Relaxed structures: P4/mmm FePt(100) on C2/m NbSb2(20-1)

8 cells of FePt(100) on 3 of NbSb2(20-1), with [01-1] along [132]; the film is strained by +0.6% and −1.5% in the plane and +0.5% along its normal. The learned potential PET-MAD placed the film on the substrate, for up to three pairs of terminations. DFT then relaxed up to 6 Å on each side of the interface, with the rest of the substrate held and the rest of the film rigid, and the same atoms of each slab alone.

The interface (40 Fe, 18 Nb, 40 Pt and 36 Sb atoms), relaxed in r2SCAN+rVV10:
134
Lattice="-5.4868 -7.3045 0 5.4868 -7.3045 0 0 0 40.32" pbc="T T F"
Sb -3.663 -8.088 6.598
Sb -0.005 -8.088 6.598
Sb 3.653 -8.088 6.598
Sb -0.005 -12.195 6.848
Sb -1.833 -4.891 6.848
Sb 1.825 -4.891 6.848
Nb -1.836 -10.085 7.668
Nb 1.821 -10.085 7.668
Nb -0.007 -2.781 7.668
Nb -0.005 -14.484 8.765
Nb -1.834 -7.18 8.765
Nb 1.824 -7.18 8.765
Sb -3.664 -5.094 9.313
Sb -0.006 -5.094 9.313
Sb 3.652 -5.094 9.313
Sb -3.662 -9.25 9.698
Sb -0.004 -9.25 9.698
Sb 3.654 -9.25 9.698
Sb -1.829 -7.352 11.673
Sb 1.829 -7.352 11.673
Sb 0 -0.048 11.673
Sb -1.829 -11.511 11.994
Sb 1.829 -11.511 11.994
Sb 0 -4.207 11.994
Nb -3.658 -9.428 12.628
Nb 0 -9.428 12.628
Nb 3.658 -9.428 12.628
Nb -3.658 -6.495 13.782
Nb 0 -6.495 13.782
Nb 3.658 -6.495 13.782
Sb 0 -11.717 14.416
Sb -1.829 -4.412 14.416
Sb 1.829 -4.412 14.416
Sb -1.829 -8.571 14.737
Sb 1.829 -8.571 14.737
Sb 0 -1.267 14.737
Sb -3.653 -6.722 16.718
Sb -0.006 -6.721 16.719
Sb 3.658 -6.724 16.704
Sb 0.02 -10.856 17.132
Sb 1.809 -3.552 17.133
Sb -1.829 -3.532 17.114
Nb -1.829 -8.762 17.734
Nb 1.812 -8.765 17.7
Nb 0.016 -1.462 17.699
Nb -0.004 -13.159 18.817
Nb 1.835 -5.853 18.819
Nb -1.833 -5.835 18.801
Sb -1.828 -11.156 19.605
Sb 3.658 -7.885 19.695
Sb 1.868 -11.179 19.809
Sb -3.636 -7.846 19.816
Sb -0.022 -7.837 19.822
Sb -0.04 -3.884 19.821
Fe 3.673 -5.844 21.412
Fe 0.798 -13.161 21.48
Fe 1.08 -5.856 21.488
Fe -1.809 -9.473 21.566
Fe 0.912 -9.519 21.65
Fe -1.835 -5.854 21.57
Fe 0.923 -2.216 21.649
Fe 3.679 -9.548 21.681
Pt -0.46 -11.376 22.82
Pt 2.283 -11.388 22.804
Pt -3.194 -7.653 22.803
Pt -0.439 -7.638 22.799
Pt 2.311 -7.645 22.827
Pt 5.032 -7.632 22.828
Pt -0.43 -4.099 22.802
Pt 2.316 -4.057 22.82
Fe 0.915 -13.164 24.221
Fe -1.81 -9.504 24.17
Fe 0.931 -9.507 24.17
Fe 3.675 -9.513 24.176
Fe -1.822 -5.86 24.223
Fe 0.952 -5.859 24.223
Fe 3.664 -5.855 24.248
Fe 0.915 -2.204 24.17
Pt 2.298 -11.327 25.545
Pt -3.189 -7.693 25.545
Pt -0.443 -7.688 25.544
Pt -0.444 -4.027 25.544
Pt -0.444 -11.321 25.559
Pt 2.3 -7.702 25.563
Pt 5.041 -7.698 25.563
Pt 2.298 -4.011 25.559
Fe 0.927 -13.162 26.913
Fe -1.816 -9.51 26.913
Fe 0.927 -9.51 26.913
Fe 3.671 -9.51 26.913
Fe -1.816 -5.857 26.913
Fe 0.927 -5.857 26.913
Fe 3.671 -5.857 26.913
Fe 0.927 -2.205 26.913
Pt -0.444 -11.336 28.283
Pt 2.299 -11.336 28.283
Pt -3.188 -7.684 28.283
Pt -0.444 -7.684 28.283
Pt 2.299 -7.684 28.283
Pt 5.042 -7.684 28.283
Pt -0.444 -4.031 28.283
Pt 2.299 -4.031 28.283
Fe 0.927 -13.162 29.654
Fe -1.816 -9.51 29.654
Fe 0.927 -9.51 29.654
Fe 3.671 -9.51 29.654
Fe -1.816 -5.857 29.654
Fe 0.927 -5.857 29.654
Fe 3.671 -5.857 29.654
Fe 0.927 -2.205 29.654
Pt -0.444 -11.336 31.024
Pt 2.299 -11.336 31.024
Pt -3.188 -7.684 31.024
Pt -0.444 -7.684 31.024
Pt 2.299 -7.684 31.024
Pt 5.042 -7.684 31.024
Pt -0.444 -4.031 31.024
Pt 2.299 -4.031 31.024
Fe 0.927 -13.162 32.395
Fe -1.816 -9.51 32.395
Fe 0.927 -9.51 32.395
Fe 3.671 -9.51 32.395
Fe -1.816 -5.857 32.395
Fe 0.927 -5.857 32.395
Fe 3.671 -5.857 32.395
Fe 0.927 -2.205 32.395
Pt -0.444 -11.336 33.766
Pt 2.299 -11.336 33.766
Pt -3.188 -7.684 33.766
Pt -0.444 -7.684 33.766
Pt 2.299 -7.684 33.766
Pt 5.042 -7.684 33.766
Pt -0.444 -4.031 33.766
Pt 2.299 -4.031 33.766

The strained slab of P4/mmm FePt(100) alone (40 Fe and 40 Pt atoms), relaxed in r2SCAN+rVV10:
80
Lattice="-5.4868 -7.3045 0 5.4868 -7.3045 0 0 0 25.6" pbc="T T F"
Fe 0.927 -13.155 6.855
Fe -1.816 -9.503 6.855
Fe 0.927 -9.503 6.855
Fe 3.671 -9.503 6.855
Fe -1.816 -5.851 6.855
Fe 0.928 -5.851 6.855
Fe 3.671 -5.851 6.855
Fe 0.928 -2.199 6.855
Pt -0.444 -11.329 7.949
Pt 2.299 -11.329 7.949
Pt -3.188 -7.677 7.949
Pt -0.444 -7.677 7.949
Pt 2.299 -7.677 7.949
Pt 5.042 -7.677 7.949
Pt -0.444 -4.025 7.949
Pt 2.299 -4.025 7.949
Fe 0.927 -13.155 9.35
Fe -1.816 -9.503 9.35
Fe 0.927 -9.503 9.35
Fe 3.671 -9.503 9.35
Fe -1.816 -5.851 9.35
Fe 0.927 -5.851 9.35
Fe 3.671 -5.851 9.35
Fe 0.927 -2.199 9.35
Pt -0.444 -11.329 10.741
Pt 2.299 -11.329 10.741
Pt -3.188 -7.677 10.741
Pt -0.444 -7.677 10.741
Pt 2.299 -7.677 10.741
Pt 5.042 -7.677 10.741
Pt -0.444 -4.025 10.741
Pt 2.299 -4.025 10.741
Fe 0.927 -13.155 12.115
Fe -1.816 -9.503 12.115
Fe 0.927 -9.503 12.115
Fe 3.671 -9.503 12.115
Fe -1.816 -5.851 12.115
Fe 0.927 -5.851 12.115
Fe 3.671 -5.851 12.115
Fe 0.927 -2.199 12.115
Pt -0.444 -11.329 13.485
Pt 2.299 -11.329 13.485
Pt -3.188 -7.677 13.485
Pt -0.444 -7.677 13.485
Pt 2.299 -7.677 13.485
Pt 5.042 -7.677 13.485
Pt -0.444 -4.025 13.485
Pt 2.299 -4.025 13.485
Fe 0.927 -13.155 14.856
Fe -1.816 -9.503 14.856
Fe 0.927 -9.503 14.856
Fe 3.671 -9.503 14.856
Fe -1.816 -5.851 14.856
Fe 0.927 -5.851 14.856
Fe 3.671 -5.851 14.856
Fe 0.927 -2.199 14.856
Pt -0.444 -11.329 16.227
Pt 2.299 -11.329 16.227
Pt -3.188 -7.677 16.227
Pt -0.444 -7.677 16.227
Pt 2.299 -7.677 16.227
Pt 5.042 -7.677 16.227
Pt -0.444 -4.025 16.227
Pt 2.299 -4.025 16.227
Fe 0.927 -13.155 17.597
Fe -1.816 -9.503 17.597
Fe 0.927 -9.503 17.597
Fe 3.671 -9.503 17.597
Fe -1.816 -5.851 17.597
Fe 0.927 -5.851 17.597
Fe 3.671 -5.851 17.597
Fe 0.927 -2.199 17.597
Pt -0.444 -11.329 18.968
Pt 2.299 -11.329 18.968
Pt -3.188 -7.677 18.968
Pt -0.444 -7.677 18.968
Pt 2.299 -7.677 18.968
Pt 5.042 -7.677 18.968
Pt -0.444 -4.025 18.968
Pt 2.299 -4.025 18.968

The interface (40 Fe, 18 Nb, 40 Pt and 36 Sb atoms), relaxed in r2SCAN+rVV10:
134
Lattice="-5.4868 -7.3045 0 5.4868 -7.3045 0 0 0 40.32" pbc="T T F"
Sb -3.663 -8.088 6.521
Sb -0.005 -8.088 6.521
Sb 3.653 -8.088 6.521
Sb -0.005 -12.195 6.771
Sb -1.833 -4.891 6.771
Sb 1.825 -4.891 6.771
Nb -1.836 -10.085 7.591
Nb 1.821 -10.085 7.591
Nb -0.007 -2.781 7.591
Nb -0.005 -14.484 8.688
Nb -1.834 -7.18 8.688
Nb 1.824 -7.18 8.688
Sb -3.664 -5.094 9.235
Sb -0.006 -5.094 9.235
Sb 3.652 -5.094 9.235
Sb -3.662 -9.25 9.621
Sb -0.004 -9.25 9.621
Sb 3.654 -9.25 9.621
Sb -1.829 -7.352 11.596
Sb 1.829 -7.352 11.596
Sb 0 -0.048 11.596
Sb -1.829 -11.511 11.917
Sb 1.829 -11.511 11.917
Sb 0 -4.207 11.917
Nb -3.658 -9.428 12.551
Nb 0 -9.428 12.551
Nb 3.658 -9.428 12.551
Nb -3.658 -6.495 13.704
Nb 0 -6.495 13.704
Nb 3.658 -6.495 13.704
Sb 0 -11.717 14.339
Sb -1.829 -4.412 14.339
Sb 1.829 -4.412 14.339
Sb -1.829 -8.571 14.659
Sb 1.829 -8.571 14.659
Sb 0 -1.267 14.659
Sb -3.643 -6.715 16.649
Sb 3.643 -6.715 16.65
Sb 0.001 -6.681 16.688
Sb 0.001 -10.875 17.049
Sb -1.83 -3.556 17.049
Sb 1.83 -3.556 17.048
Nb -1.799 -8.768 17.636
Nb 1.8 -8.768 17.638
Nb 0 -1.479 17.559
Nb 0.001 -13.203 18.754
Nb -1.85 -5.852 18.811
Nb 1.851 -5.851 18.811
Sb -1.794 -11.172 19.563
Sb 1.794 -11.176 19.567
Sb -3.686 -8.001 19.621
Sb 3.686 -7.999 19.626
Sb 0.002 -3.776 19.673
Sb -0.001 -7.888 19.814
Pt -4.105 -5.993 21.394
Pt 4.117 -5.989 21.396
Pt -1.356 -5.979 21.511
Pt 1.367 -5.984 21.512
Pt -1.363 -9.579 21.569
Pt 1.376 -9.569 21.564
Pt -1.371 -2.353 21.6
Pt 1.383 -2.349 21.6
Fe 0.016 -11.475 22.8
Fe -2.744 -7.762 22.939
Fe 2.765 -7.761 22.94
Fe -2.765 -4.182 22.86
Fe 0.008 -4.187 22.938
Fe 2.766 -4.183 22.861
Fe -0.001 -0.48 22.885
Fe 0.003 -7.756 23.012
Pt -4.117 -5.951 24.237
Pt 4.13 -5.94 24.237
Pt -1.367 -9.656 24.283
Pt 1.381 -9.648 24.281
Pt -1.375 -5.934 24.298
Pt 1.387 -5.939 24.299
Pt -1.368 -2.35 24.299
Pt 1.379 -2.344 24.299
Fe -2.749 -7.796 25.64
Fe 0.007 -7.8 25.634
Fe 2.764 -7.795 25.641
Fe 0.005 -0.49 25.641
Fe 0.011 -11.449 25.669
Fe -2.763 -4.144 25.685
Fe 0.006 -4.14 25.694
Fe 2.771 -4.144 25.687
Pt -1.365 -9.623 27.009
Pt 1.378 -9.623 27.009
Pt -4.109 -5.971 27.009
Pt -1.365 -5.97 27.009
Pt 1.378 -5.971 27.009
Pt 4.122 -5.971 27.009
Pt -1.365 -2.318 27.009
Pt 1.378 -2.318 27.009
Fe 0.007 -11.449 28.38
Fe -2.737 -7.797 28.38
Fe 0.007 -7.797 28.38
Fe 2.75 -7.797 28.38
Fe -2.737 -4.144 28.38
Fe 0.007 -4.144 28.38
Fe 2.75 -4.144 28.38
Fe 0.007 -0.492 28.38
Pt -1.365 -9.623 29.75
Pt 1.378 -9.623 29.75
Pt -4.109 -5.971 29.75
Pt -1.365 -5.97 29.75
Pt 1.378 -5.971 29.75
Pt 4.122 -5.971 29.75
Pt -1.365 -2.318 29.75
Pt 1.378 -2.318 29.75
Fe 0.007 -11.449 31.121
Fe -2.737 -7.797 31.121
Fe 0.007 -7.797 31.121
Fe 2.75 -7.797 31.121
Fe -2.737 -4.144 31.121
Fe 0.007 -4.144 31.121
Fe 2.75 -4.144 31.121
Fe 0.007 -0.492 31.121
Pt -1.365 -9.623 32.492
Pt 1.378 -9.623 32.492
Pt -4.109 -5.971 32.492
Pt -1.365 -5.97 32.492
Pt 1.378 -5.971 32.492
Pt 4.122 -5.971 32.492
Pt -1.365 -2.318 32.492
Pt 1.378 -2.318 32.492
Fe 0.007 -11.449 33.862
Fe -2.737 -7.797 33.862
Fe 0.007 -7.797 33.862
Fe 2.75 -7.797 33.862
Fe -2.737 -4.144 33.862
Fe 0.007 -4.144 33.862
Fe 2.75 -4.144 33.862
Fe 0.007 -0.492 33.862

The strained slab of P4/mmm FePt(100) alone (40 Fe and 40 Pt atoms), relaxed in r2SCAN+rVV10:
80
Lattice="-5.4868 -7.3045 0 5.4868 -7.3045 0 0 0 25.6" pbc="T T F"
Pt -1.365 -9.621 6.692
Pt 1.378 -9.621 6.692
Pt -4.109 -5.969 6.692
Pt -1.365 -5.969 6.692
Pt 1.378 -5.969 6.692
Pt 4.122 -5.969 6.692
Pt -1.365 -2.317 6.692
Pt 1.378 -2.317 6.692
Fe 0.007 -11.448 7.965
Fe -2.737 -7.795 7.965
Fe 0.007 -7.795 7.965
Fe 2.75 -7.795 7.965
Fe -2.737 -4.143 7.965
Fe 0.007 -4.143 7.965
Fe 2.75 -4.143 7.965
Fe 0.007 -0.491 7.965
Pt -1.365 -9.622 9.395
Pt 1.379 -9.622 9.395
Pt -4.108 -5.969 9.395
Pt -1.365 -5.969 9.395
Pt 1.379 -5.969 9.395
Pt 4.122 -5.969 9.395
Pt -1.365 -2.317 9.395
Pt 1.379 -2.317 9.395
Fe 0.007 -11.448 10.78
Fe -2.736 -7.795 10.78
Fe 0.007 -7.795 10.78
Fe 2.75 -7.795 10.78
Fe -2.736 -4.143 10.78
Fe 0.007 -4.143 10.78
Fe 2.75 -4.143 10.78
Fe 0.007 -0.491 10.78
Pt -1.365 -9.621 12.115
Pt 1.379 -9.621 12.115
Pt -4.108 -5.969 12.115
Pt -1.365 -5.969 12.115
Pt 1.379 -5.969 12.115
Pt 4.122 -5.969 12.115
Pt -1.365 -2.317 12.115
Pt 1.379 -2.317 12.115
Fe 0.007 -11.448 13.485
Fe -2.736 -7.795 13.485
Fe 0.007 -7.795 13.485
Fe 2.75 -7.795 13.485
Fe -2.736 -4.143 13.485
Fe 0.007 -4.143 13.485
Fe 2.751 -4.143 13.485
Fe 0.007 -0.491 13.485
Pt -1.365 -9.621 14.856
Pt 1.379 -9.621 14.856
Pt -4.108 -5.969 14.856
Pt -1.365 -5.969 14.856
Pt 1.379 -5.969 14.856
Pt 4.122 -5.969 14.856
Pt -1.365 -2.317 14.856
Pt 1.379 -2.317 14.856
Fe 0.007 -11.448 16.227
Fe -2.736 -7.795 16.227
Fe 0.007 -7.795 16.227
Fe 2.75 -7.795 16.227
Fe -2.736 -4.143 16.227
Fe 0.007 -4.143 16.227
Fe 2.751 -4.143 16.227
Fe 0.007 -0.491 16.227
Pt -1.365 -9.621 17.597
Pt 1.379 -9.621 17.597
Pt -4.108 -5.969 17.597
Pt -1.365 -5.969 17.597
Pt 1.379 -5.969 17.597
Pt 4.122 -5.969 17.597
Pt -1.365 -2.317 17.597
Pt 1.379 -2.317 17.597
Fe 0.007 -11.448 18.968
Fe -2.736 -7.795 18.968
Fe 0.007 -7.795 18.968
Fe 2.75 -7.795 18.968
Fe -2.736 -4.143 18.968
Fe 0.007 -4.143 18.968
Fe 2.751 -4.143 18.968
Fe 0.007 -0.491 18.968
